Relaxed point defects in C6B5N5 (Cc)

Each is one defect in a periodic cell, named by the atoms that it adds and removes. Nearby atoms may have rearranged, and its site needn't be the most stable one. Unless it was free, the lattice is the bulk crystal's, which may come from another functional.

One interstitial B atom (B61C72N60, charge -2, atomic moments summing to 0.6 μB), loosely relaxed in r2SCAN+rVV10:
193
Lattice="4.0043 0 7.8967 -8.7469 0 4.0975 2.0021 -19.8864 3.9484" pbc="T T T"
C -0.559 -3.055 1.324
C -0.602 -0.605 1.307
C -0.775 -4.279 1.999
C -0.854 -1.829 1.979
C -0.789 -6.739 2.063
B -2.237 -6.663 2.864
C -1.317 -4.271 3.337
C -1.389 -1.831 3.304
N -1.229 -11.756 3.469
N -1.151 -9.268 3.503
N -4.884 -4.376 3.488
N -4.937 -1.872 3.469
C -0.821 -6.73 3.551
C 1.944 -18.039 3.921
C 1.988 -15.582 3.934
C -1.546 -5.524 4.019
C -1.637 -3.069 3.978
B 2.004 -3.123 4.048
C -1.661 -0.613 3.967
B 1.983 -0.621 4.039
B -1.501 -13.008 4.13
B -1.464 -10.507 4.144
B -5.171 -3.132 4.139
B -5.188 -0.623 4.135
B -1.353 -8.008 4.185
B -5.128 -5.64 4.156
C 1.415 -18.043 5.256
C 1.46 -15.596 5.267
C 1.52 -13.156 5.282
C -2.175 -3.068 5.317
C -2.191 -0.611 5.3
N -2.116 -18.002 5.429
N -2.072 -15.5 5.448
N 1.548 -10.621 5.4
N 1.605 -8.125 5.428
N 1.554 -5.621 5.414
C -2.093 -5.529 5.368
N 1.468 -3.119 5.379
N 1.449 -0.617 5.371
N -2.03 -12.997 5.464
N -5.633 -10.618 5.494
N -2.007 -10.489 5.476
N -5.647 -8.126 5.499
N -1.994 -7.975 5.487
N -5.678 -5.624 5.491
N -5.7 -3.123 5.479
N -5.712 -0.62 5.473
C 1.139 -19.269 5.919
C 1.172 -16.824 5.927
C 1.228 -14.372 5.931
B 1.26 -11.874 6.03
C -2.415 -4.304 6.001
B 1.185 -1.869 6.035
C -2.452 -1.848 5.967
B -2.395 -19.255 6.085
B -2.354 -16.753 6.103
B -2.313 -14.251 6.12
B -5.905 -11.872 6.127
B -2.287 -11.746 6.129
B 1.303 -9.367 6.073
B -2.281 -9.236 6.145
B 1.321 -6.867 6.095
C -2.307 -6.738 6.078
B -5.946 -4.376 6.149
B 1.225 -4.37 6.052
B -5.969 -1.874 6.138
B -5.89 -9.365 6.162
B -5.895 -6.87 6.167
C 0.611 -19.267 7.252
C 0.645 -16.813 7.258
C 0.695 -14.356 7.272
C -2.949 -4.282 7.332
C -2.982 -1.836 7.304
N -2.921 -19.254 7.422
C -6.52 -16.813 7.358
N -2.884 -16.752 7.437
C -6.467 -14.355 7.373
N 0.716 -11.906 7.369
N 0.741 -9.394 7.388
N 0.784 -6.878 7.418
C -2.85 -6.718 7.366
N 0.642 -4.369 7.358
N 0.636 -1.867 7.361
N -2.842 -14.252 7.454
N -6.438 -11.903 7.475
N -2.825 -11.752 7.461
N -6.401 -9.39 7.505
N -2.834 -9.258 7.466
N -6.38 -6.88 7.52
N -6.459 -4.374 7.492
N -6.499 -1.871 7.473
C 0.363 -18.042 7.918
C 0.405 -15.584 7.931
C 3.96 -3.049 7.882
C 3.929 -0.605 7.869
B 4.005 -18.005 7.995
B 4.045 -15.505 8.012
C 0.448 -13.143 7.967
C -3.171 -5.507 8.009
C -3.235 -3.057 7.981
B 0.359 -3.122 8.02
C -3.244 -0.612 7.966
B 0.382 -0.619 8.029
B -3.162 -18.005 8.094
B -3.122 -15.504 8.111
C -6.708 -13.142 8.071
B -3.087 -13.006 8.125
B 0.458 -10.638 8.054
B -3.09 -10.507 8.126
B 0.51 -8.131 8.086
B -3.105 -8.005 8.114
B 0.423 -5.618 8.058
B -6.677 -10.638 8.166
B -6.638 -8.126 8.183
B -6.674 -5.625 8.175
C 3.523 -5.502 9.241
C -0.165 -18.048 9.252
N 3.472 -18.002 9.328
C -0.123 -15.598 9.264
N 3.515 -15.501 9.347
C -0.074 -13.157 9.274
N 3.554 -7.999 9.348
C -3.698 -5.521 9.341
C -3.757 -3.063 9.315
N -0.193 -3.116 9.344
C -3.77 -0.608 9.3
N -3.69 -18.003 9.429
N -3.651 -15.501 9.446
N 3.558 -12.999 9.363
N -0.08 -10.624 9.378
N 3.576 -10.496 9.369
N 0.028 -8.139 9.418
N -3.654 -7.977 9.444
N -0.113 -5.608 9.365
N -0.154 -0.617 9.361
N -3.616 -12.998 9.459
N -3.625 -10.49 9.457
C -0.442 -19.278 9.913
C -0.409 -16.828 9.924
C -0.357 -14.374 9.927
B 3.196 -19.254 9.987
B 3.232 -16.753 10.001
B 3.274 -14.253 10.02
B -0.34 -11.873 10.019
B 3.305 -11.751 10.032
B 3.33 -9.243 10.044
B -0.403 -4.382 10.018
C -3.991 -4.296 9.996
B -0.425 -1.872 10.02
C -4.029 -1.836 9.969
B -3.964 -19.256 10.088
B -3.931 -16.754 10.102
B -3.892 -14.253 10.118
B -3.879 -11.749 10.123
B -0.281 -9.358 10.058
B -3.892 -9.237 10.126
C -3.93 -6.739 10.056
B 0.115 -6.844 10.228
C -0.97 -19.268 11.25
N 2.663 -19.252 11.32
C -0.935 -16.813 11.255
N 2.701 -16.752 11.335
C -0.887 -14.356 11.269
C -4.507 -4.271 11.333
C -4.549 -1.826 11.303
N -4.495 -19.254 11.422
N -4.462 -16.753 11.436
N 2.743 -14.253 11.353
N -0.859 -11.904 11.371
N -0.795 -9.39 11.408
N -0.809 -6.881 11.428
C -4.434 -6.722 11.351
N -4.421 -14.254 11.453
N -4.402 -11.756 11.459
N -4.406 -9.265 11.46
C -1.217 -18.044 11.915
C -1.175 -15.585 11.929
B 2.419 -18.004 11.992
B 2.461 -15.504 12.009
C -1.126 -13.141 11.967
C -4.728 -5.5 12.015
B -4.662 -13.009 12.125
B -1.093 -10.63 12.059
B -4.658 -10.511 12.127
B -1.081 -8.113 12.063
B -4.683 -8.011 12.11
C -1.745 -18.047 13.251
C -1.701 -15.597 13.264
C -1.642 -13.155 13.278
C -2.023 -19.271 13.915
C -1.989 -16.826 13.923
C -1.931 -14.372 13.927
C -2.549 -19.265 15.25

One interstitial C atom (B60C73N60, charge +2), loosely relaxed in r2SCAN+rVV10:
193
Lattice="4.0043 0 7.8967 -8.7469 0 4.0975 2.0021 -19.8864 3.9484" pbc="T T T"
C -0.489 -3.069 1.321
C -0.536 -0.619 1.328
C -0.692 -6.748 2.018
C -0.724 -4.295 1.989
C -0.774 -1.846 1.991
C -1.197 -6.726 3.335
C -1.241 -4.283 3.323
C -1.297 -1.847 3.33
N -1.242 -9.257 3.449
N -4.791 -4.394 3.529
N -4.851 -1.89 3.508
C 1.969 -18.045 3.938
C 1.971 -15.59 3.943
C 1.998 -13.152 3.977
B 1.981 -5.639 4.042
C -1.465 -5.511 3.981
C -1.53 -3.07 3.999
B 1.985 -3.138 4.046
C -1.577 -0.623 3.996
B -1.548 -13.013 4.109
B 2.004 -10.654 4.065
B -1.516 -10.51 4.112
B 2.005 -8.145 4.052
B -1.476 -8.004 4.081
B 2.002 -0.634 4.052
B -5.092 -5.641 4.179
B -5.11 -3.139 4.172
B -5.143 -0.635 4.16
C 1.442 -18.058 5.275
C 1.447 -15.613 5.276
C 1.481 -13.174 5.29
C -1.989 -5.528 5.322
C -2.057 -3.089 5.346
C -2.106 -0.633 5.337
N -2.11 -18.016 5.437
N -2.107 -15.509 5.438
N -2.077 -12.997 5.445
N 1.492 -10.635 5.4
N 1.52 -8.141 5.405
N -2.013 -7.946 5.45
N 1.533 -5.641 5.407
N 1.5 -3.139 5.399
N 1.482 -0.635 5.391
N -5.681 -10.635 5.495
N -2.042 -10.476 5.452
N -5.671 -8.14 5.494
N -5.729 -5.642 5.465
N -5.685 -3.142 5.489
N -5.685 -0.637 5.49
C 1.191 -19.279 5.94
C 1.18 -16.834 5.942
C 1.205 -14.385 5.938
B 1.223 -11.886 6.039
C -2.24 -6.725 6.012
C -2.282 -4.311 5.997
C -2.344 -1.847 6.001
B -2.358 -19.268 6.107
B -2.374 -16.765 6.1
B -2.358 -14.26 6.104
B -5.956 -11.885 6.132
B -2.325 -11.751 6.109
B 1.266 -9.383 6.075
B -2.29 -9.24 6.127
B -5.977 -6.884 6.14
B 1.305 -6.885 6.087
B -5.992 -4.388 6.136
B 1.288 -4.386 6.08
B 1.245 -1.885 6.065
B -5.944 -9.383 6.157
B -5.954 -1.887 6.152
C 0.668 -19.287 7.276
C 0.653 -16.832 7.277
C 0.674 -14.374 7.283
C -2.877 -1.852 7.344
N -2.89 -19.27 7.44
C -6.519 -16.824 7.372
N -2.907 -16.764 7.434
C -6.5 -14.369 7.379
N -2.891 -14.258 7.436
N 0.697 -11.923 7.387
N -2.858 -11.753 7.44
N 0.763 -9.407 7.419
N 0.84 -6.896 7.448
C -2.782 -6.668 7.397
N 0.824 -4.393 7.44
C -2.828 -4.341 7.38
N 0.741 -1.889 7.41
N -6.492 -11.922 7.477
N -6.481 -9.408 7.487
N -2.821 -9.245 7.456
N -6.52 -6.899 7.47
N -6.548 -4.391 7.46
N -6.492 -1.888 7.483
C -3.781 -5.531 7.726
C 0.398 -18.054 7.937
C 0.396 -15.594 7.944
C 3.992 -0.603 7.893
B 3.999 -18.018 7.999
B 4.003 -15.517 8.001
C 0.429 -13.154 7.98
B 4.024 -13.02 8.004
B 4.043 -10.524 8.003
C -3.118 -3.048 8.019
C -3.166 -0.612 7.999
B -3.164 -18.018 8.099
B -3.162 -15.514 8.099
B -3.136 -13.015 8.104
B 0.471 -10.654 8.08
B -3.106 -10.517 8.109
B 0.562 -8.145 8.105
B -3.071 -8.017 8.113
B 0.631 -5.637 8.136
B 0.537 -3.137 8.096
B 0.457 -0.635 8.064
C -2.355 -5.498 8.299
C 3.568 -5.525 9.213
C -0.132 -18.064 9.276
N 3.47 -18.016 9.334
C -0.132 -15.615 9.275
N 3.476 -15.51 9.337
C -0.094 -13.174 9.29
N 3.499 -13.003 9.341
N 3.519 -10.493 9.337
N 3.549 -7.977 9.32
C -3.564 -5.524 9.273
C -3.651 -3.048 9.34
C -3.698 -0.608 9.325
N -3.696 -18.018 9.433
N -3.693 -15.512 9.434
N -3.671 -13.006 9.435
N -0.056 -10.636 9.41
N -3.645 -10.501 9.434
N 0.053 -8.141 9.448
N -3.614 -7.996 9.443
N 0.022 -3.14 9.437
N -0.072 -0.636 9.4
N 0.191 -5.641 9.503
C -0.384 -19.279 9.943
C -0.4 -16.836 9.94
C -0.376 -14.386 9.936
B 3.219 -19.268 10.002
B 3.21 -16.765 9.999
B 3.225 -14.262 10.003
B -0.349 -11.885 10.039
B 3.249 -11.756 10.005
B 3.276 -9.247 10.007
C -3.854 -6.772 10.033
C -3.883 -4.265 10
C -3.944 -1.823 9.999
B -3.953 -19.27 10.099
B -3.958 -16.767 10.096
B -3.947 -14.265 10.099
B -3.925 -11.764 10.1
B -0.272 -9.383 10.089
B -3.9 -9.269 10.114
B -0.152 -6.883 10.134
B -0.177 -4.388 10.123
B -0.298 -1.886 10.077
C -0.914 -19.279 11.273
N 2.696 -19.27 11.34
C -0.93 -16.826 11.27
N 2.68 -16.764 11.334
C -0.91 -14.371 11.278
N 2.697 -14.258 11.338
N 2.728 -11.752 11.344
C -4.372 -6.728 11.319
C -4.413 -4.276 11.312
C -4.473 -1.828 11.326
N -4.483 -19.27 11.433
N -4.489 -16.765 11.431
N -4.477 -14.263 11.433
N -0.89 -11.923 11.382
N -4.457 -11.763 11.433
N -0.828 -9.408 11.412
N -4.43 -9.27 11.436
N -0.763 -6.899 11.436
C -1.189 -18.048 11.933
C -1.19 -15.59 11.94
B 2.425 -18.017 11.999
B 2.426 -15.514 12
C -1.16 -13.153 11.975
C -4.654 -5.506 11.985
C -4.708 -3.051 11.983
B -1.134 -10.654 12.068
B -1.087 -8.145 12.075
B -4.667 -8.019 12.07
C -1.72 -18.052 13.267
C -1.718 -15.611 13.27
C -1.685 -13.172 13.284
C -1.976 -19.266 13.935
C -1.988 -16.829 13.937
C -1.964 -14.384 13.932
C -2.503 -19.271 15.266

One interstitial C atom (B60C73N60, charge -2), loosely relaxed in r2SCAN+rVV10:
193
Lattice="4.0043 0 7.8967 -8.7469 0 4.0975 2.0021 -19.8864 3.9484" pbc="T T T"
C -0.581 -3.068 1.297
C -0.618 -0.618 1.288
C -0.751 -6.738 2.02
C -0.813 -4.297 1.976
C -0.867 -1.84 1.957
C -1.27 -6.725 3.328
C -1.34 -4.283 3.309
C -1.394 -1.832 3.292
N -1.043 -11.741 3.527
N -1.234 -9.259 3.451
N -4.865 -4.384 3.502
N -4.925 -1.88 3.478
C 1.919 -18.058 3.91
C 1.98 -15.616 3.927
C -1.563 -5.508 3.974
C -1.634 -3.053 3.966
C -1.67 -0.602 3.952
B 1.954 -0.626 4.031
C 1.967 -13.161 4.054
B 2.057 -10.644 4.088
B -1.397 -10.521 4.149
B -1.518 -8.01 4.08
B 2.061 -5.633 4.077
B 2 -3.13 4.051
B -5.203 -0.625 4.134
B -5.096 -5.633 4.18
B -5.158 -3.13 4.153
B -0.983 -13.018 4.336
C 0.665 -13.181 4.944
C 1.394 -18.054 5.24
C 1.447 -15.618 5.245
C -2.093 -5.527 5.318
C -2.16 -3.069 5.295
C -2.199 -0.615 5.288
N 1.561 -10.62 5.423
N 1.559 -8.132 5.423
N -2.041 -7.978 5.43
N 1.532 -5.632 5.411
N 1.47 -3.131 5.386
N 1.423 -0.628 5.365
N -2.026 -15.504 5.465
N -1.889 -13.001 5.533
N -5.613 -10.629 5.531
N -1.937 -10.491 5.488
N -5.597 -8.132 5.526
N -5.628 -5.632 5.513
N -5.691 -3.131 5.487
N -5.738 -0.628 5.467
C 2.115 -13.159 5.564
C 1.119 -19.271 5.904
C 1.153 -16.809 5.906
C 1.177 -14.318 5.882
C -2.324 -6.741 6.022
C -2.392 -4.299 5.972
B 1.183 -1.878 6.039
C -2.446 -1.837 5.952
B -2.411 -19.257 6.082
B -2.36 -16.749 6.098
B -2.257 -14.242 6.136
B 1.327 -11.918 6.061
B -2.207 -11.765 6.149
B 1.303 -9.389 6.087
B -2.264 -9.249 6.124
B 1.297 -6.881 6.086
B 1.241 -4.381 6.063
B -5.981 -1.878 6.139
B -5.91 -11.883 6.179
B -5.869 -9.378 6.189
B -5.866 -6.878 6.187
B -5.922 -4.38 6.164
C 0.592 -19.269 7.235
C -6.537 -16.842 7.348
C 0.615 -16.815 7.252
C 0.655 -14.343 7.288
C -2.842 -6.726 7.33
C -2.92 -4.286 7.305
C -2.977 -1.837 7.289
N -2.943 -19.261 7.417
N -2.914 -16.757 7.427
C -6.473 -14.393 7.387
N 0.734 -11.911 7.415
N 0.783 -9.397 7.43
N -2.816 -9.264 7.449
N 0.777 -6.889 7.425
N 0.715 -4.385 7.4
N 0.654 -1.881 7.374
N -2.857 -14.255 7.45
N -6.469 -11.901 7.499
N -2.813 -11.756 7.462
N -6.409 -9.392 7.516
N -6.398 -6.887 7.52
N -6.454 -4.383 7.498
N -6.515 -1.88 7.473
C 3.911 -0.617 7.85
C 0.338 -18.028 7.904
C 0.378 -15.567 7.93
C 3.949 -3.061 7.863
C -3.254 -0.613 7.949
B 3.959 -18.008 7.981
B 4.029 -15.507 8.011
C 0.452 -13.144 8.009
C -3.141 -5.508 7.972
C -3.216 -3.058 7.963
B 0.377 -0.626 8.031
B -3.198 -18.006 8.082
B -3.151 -15.504 8.1
B -3.077 -13.011 8.126
B 0.506 -10.658 8.088
B -3.075 -10.516 8.118
B 0.524 -8.144 8.091
B -3.099 -8.011 8.078
B 0.488 -5.635 8.078
B 0.424 -3.131 8.051
B -6.664 -8.137 8.186
C -0.192 -18.044 9.247
C 3.489 -5.524 9.217
N 3.423 -18.012 9.312
C -0.136 -15.597 9.275
N 3.485 -15.506 9.335
C -0.045 -13.164 9.322
N 3.529 -7.975 9.323
C -3.675 -5.528 9.316
C -3.743 -3.07 9.293
C -3.782 -0.621 9.283
N -3.736 -18.008 9.415
N -3.677 -15.503 9.439
N 3.642 -13.001 9.395
N -0.013 -10.63 9.431
N 3.583 -10.488 9.36
N -0.001 -8.135 9.43
N -3.637 -7.979 9.422
N -0.038 -5.633 9.414
N -0.104 -3.131 9.386
N -0.151 -0.627 9.367
N -3.576 -13 9.473
N -3.601 -10.492 9.455
C -0.463 -19.267 9.902
C -0.43 -16.821 9.925
B 3.158 -19.26 9.976
B 3.186 -16.755 9.986
C -0.349 -14.377 9.963
B 3.294 -9.244 10.017
C -3.911 -6.742 10.017
C -3.974 -4.302 9.969
B -0.39 -1.877 10.04
C -4.031 -1.844 9.95
B -4.003 -19.26 10.077
B -3.972 -16.755 10.089
B -3.879 -14.254 10.128
B 3.324 -14.258 10.054
B -0.285 -11.879 10.079
B -3.838 -11.754 10.137
B 3.39 -11.75 10.071
B -0.261 -9.382 10.096
B -3.878 -9.244 10.114
B -0.27 -6.881 10.088
B -0.332 -4.381 10.064
C -0.991 -19.273 11.234
N 2.626 -19.263 11.31
C -0.955 -16.819 11.261
N 2.654 -16.759 11.318
C -0.871 -14.363 11.302
C -4.43 -6.726 11.325
C -4.502 -4.288 11.303
C -4.559 -1.842 11.287
N -4.536 -19.262 11.41
N -4.501 -16.759 11.423
N 2.869 -14.268 11.397
N -0.821 -11.912 11.419
N -0.793 -9.399 11.432
N -4.395 -9.261 11.448
N -0.8 -6.889 11.424
N -4.388 -14.258 11.469
N -4.327 -11.754 11.485
C -1.242 -18.046 11.906
C -1.18 -15.585 11.95
B 2.38 -18.005 11.977
B 2.501 -15.497 12.016
C -1.105 -13.149 12.025
C -4.726 -5.51 11.971
B -1.07 -10.652 12.101
B -4.629 -10.513 12.129
B -1.058 -8.139 12.091
B -4.683 -8.009 12.078
B -4.605 -13.01 12.152
C -1.77 -18.061 13.239
N 1.863 -18.008 13.318
C -1.711 -15.613 13.28
C -1.628 -13.165 13.316
C -2.046 -19.28 13.899
C -2.007 -16.838 13.916
C -1.94 -14.386 13.972
C -2.573 -19.283 15.231

One interstitial C atom (B60C73N60, charge +1, atomic moments summing to 0.6 μB), loosely relaxed in r2SCAN+rVV10:
193
Lattice="4.0043 0 7.8967 -8.7469 0 4.0975 2.0021 -19.8864 3.9484" pbc="T T T"
C -0.498 -3.071 1.323
C -0.543 -0.621 1.328
C -0.699 -6.742 2.027
C -0.733 -4.301 1.995
C -0.78 -1.849 1.989
C -1.201 -6.725 3.338
C -1.248 -4.289 3.327
C -1.302 -1.849 3.332
N -1.243 -9.254 3.453
N -4.788 -4.393 3.531
N -4.851 -1.889 3.507
C 1.966 -18.049 3.933
C 1.972 -15.591 3.942
C 2.002 -13.155 3.975
B 1.982 -5.639 4.044
C -1.476 -5.514 3.992
C -1.533 -3.073 3.996
B 1.985 -3.139 4.046
C -1.582 -0.625 3.995
B -1.543 -13.011 4.11
B 2.012 -10.653 4.059
B -1.513 -10.507 4.113
B 2.009 -8.143 4.051
B -1.482 -8 4.089
B 2.001 -0.635 4.051
B -5.091 -5.639 4.181
B -5.109 -3.139 4.172
B -5.144 -0.636 4.159
C 1.439 -18.058 5.273
C 1.448 -15.615 5.274
C 1.485 -13.176 5.288
C -1.995 -5.528 5.328
C -2.059 -3.092 5.345
C -2.111 -0.635 5.337
N -2.111 -18.015 5.437
N -2.103 -15.507 5.438
N -2.07 -12.996 5.446
N 1.498 -10.636 5.395
N 1.524 -8.14 5.404
N 1.532 -5.64 5.409
N 1.499 -3.139 5.398
N 1.48 -0.634 5.39
N -5.674 -10.634 5.49
N -2.039 -10.477 5.454
N -5.667 -8.139 5.492
N -2.014 -7.95 5.454
N -5.726 -5.642 5.468
N -5.684 -3.141 5.49
N -5.686 -0.636 5.489
C 1.186 -19.279 5.939
C 1.177 -16.837 5.942
C 1.207 -14.389 5.936
B 1.228 -11.886 6.036
C -2.246 -6.724 6.026
C -2.282 -4.312 5.999
C -2.346 -1.851 6.001
B -2.359 -19.269 6.105
B -2.372 -16.763 6.1
B -2.352 -14.258 6.105
B -5.95 -11.883 6.13
B -2.319 -11.75 6.112
B 1.271 -9.384 6.07
B -2.29 -9.238 6.13
B -5.975 -6.884 6.141
B 1.307 -6.883 6.087
B -5.992 -4.389 6.136
B 1.287 -4.386 6.082
B 1.244 -1.885 6.064
B -5.938 -9.382 6.153
B -5.955 -1.887 6.151
C 0.663 -19.286 7.275
C 0.65 -16.833 7.276
C 0.675 -14.372 7.283
C -2.883 -1.85 7.342
N -2.891 -19.27 7.439
C -6.521 -16.826 7.369
N -2.903 -16.764 7.433
C -6.496 -14.37 7.377
N -2.884 -14.259 7.437
N 0.701 -11.922 7.382
N -2.852 -11.753 7.443
N 0.768 -9.406 7.414
N 0.843 -6.895 7.448
C -2.787 -6.667 7.395
N 0.821 -4.392 7.442
C -2.835 -4.348 7.38
N 0.74 -1.887 7.409
N -6.485 -11.922 7.474
N -6.475 -9.406 7.484
N -2.82 -9.25 7.459
N -6.519 -6.898 7.47
N -6.548 -4.392 7.461
N -6.494 -1.888 7.482
C -3.787 -5.53 7.723
C 0.392 -18.055 7.937
C 0.394 -15.594 7.944
C 3.985 -0.611 7.892
B 3.999 -18.018 7.998
B 4.008 -15.515 8.001
C 0.431 -13.156 7.978
B 4.031 -13.016 8.006
B 4.047 -10.519 8.006
C -3.125 -3.048 8.023
C -3.173 -0.616 7.997
B -3.163 -18.018 8.099
B -3.156 -15.515 8.1
B -3.128 -13.015 8.106
B 0.475 -10.653 8.074
B -3.103 -10.516 8.114
B 0.566 -8.144 8.103
B -3.073 -8.014 8.114
B 0.633 -5.637 8.138
B 0.536 -3.136 8.096
B 0.456 -0.634 8.064
C -2.355 -5.498 8.3
C 3.557 -5.526 9.218
C -0.139 -18.063 9.276
N 3.47 -18.015 9.334
C -0.134 -15.615 9.273
N 3.481 -15.509 9.337
C -0.092 -13.174 9.287
N 3.505 -13.001 9.342
N 3.522 -10.491 9.341
N 3.547 -7.977 9.322
C -3.573 -5.528 9.278
C -3.658 -3.052 9.337
C -3.704 -0.612 9.323
N -3.696 -18.017 9.432
N -3.686 -15.512 9.434
N -3.661 -13.007 9.438
N -0.051 -10.633 9.404
N -3.642 -10.501 9.439
N 0.056 -8.138 9.446
N -3.615 -7.997 9.438
N 0.025 -3.14 9.437
N -0.072 -0.636 9.399
N 0.196 -5.639 9.505
C -0.391 -19.281 9.942
C -0.405 -16.838 9.94
C -0.375 -14.387 9.932
B 3.218 -19.268 10.001
B 3.212 -16.764 9.999
B 3.231 -14.26 10.003
B -0.345 -11.883 10.035
B 3.254 -11.753 10.006
B 3.277 -9.241 10.01
C -3.865 -6.765 10.039
C -3.895 -4.278 10.002
C -3.949 -1.829 9.993
B -3.954 -19.269 10.098
B -3.955 -16.766 10.097
B -3.939 -14.264 10.101
B -3.918 -11.763 10.103
B -0.268 -9.381 10.084
B -3.898 -9.26 10.113
B -0.151 -6.88 10.134
B -0.176 -4.388 10.125
B -0.298 -1.887 10.076
C -0.921 -19.28 11.27
N 2.695 -19.268 11.339
C -0.934 -16.829 11.269
N 2.683 -16.762 11.334
C -0.909 -14.369 11.277
N 2.702 -14.257 11.338
N 2.732 -11.752 11.345
C -4.381 -6.727 11.321
C -4.424 -4.282 11.314
C -4.48 -1.832 11.325
N -4.484 -19.269 11.433
N -4.486 -16.765 11.432
N -4.47 -14.261 11.435
N -0.884 -11.92 11.376
N -4.45 -11.76 11.436
N -0.822 -9.405 11.408
N -4.428 -9.269 11.438
N -0.761 -6.895 11.436
C -1.195 -18.052 11.931
C -1.19 -15.591 11.938
B 2.425 -18.016 11.999
B 2.431 -15.512 12
C -1.156 -13.153 11.971
C -4.669 -5.506 11.989
C -4.716 -3.055 11.985
B -1.128 -10.652 12.062
B -1.084 -8.142 12.072
B -4.671 -8.015 12.073
C -1.727 -18.053 13.268
C -1.718 -15.609 13.268
C -1.679 -13.17 13.281
C -1.982 -19.27 13.934
C -1.99 -16.831 13.934
C -1.96 -14.383 13.928
C -2.51 -19.274 15.265
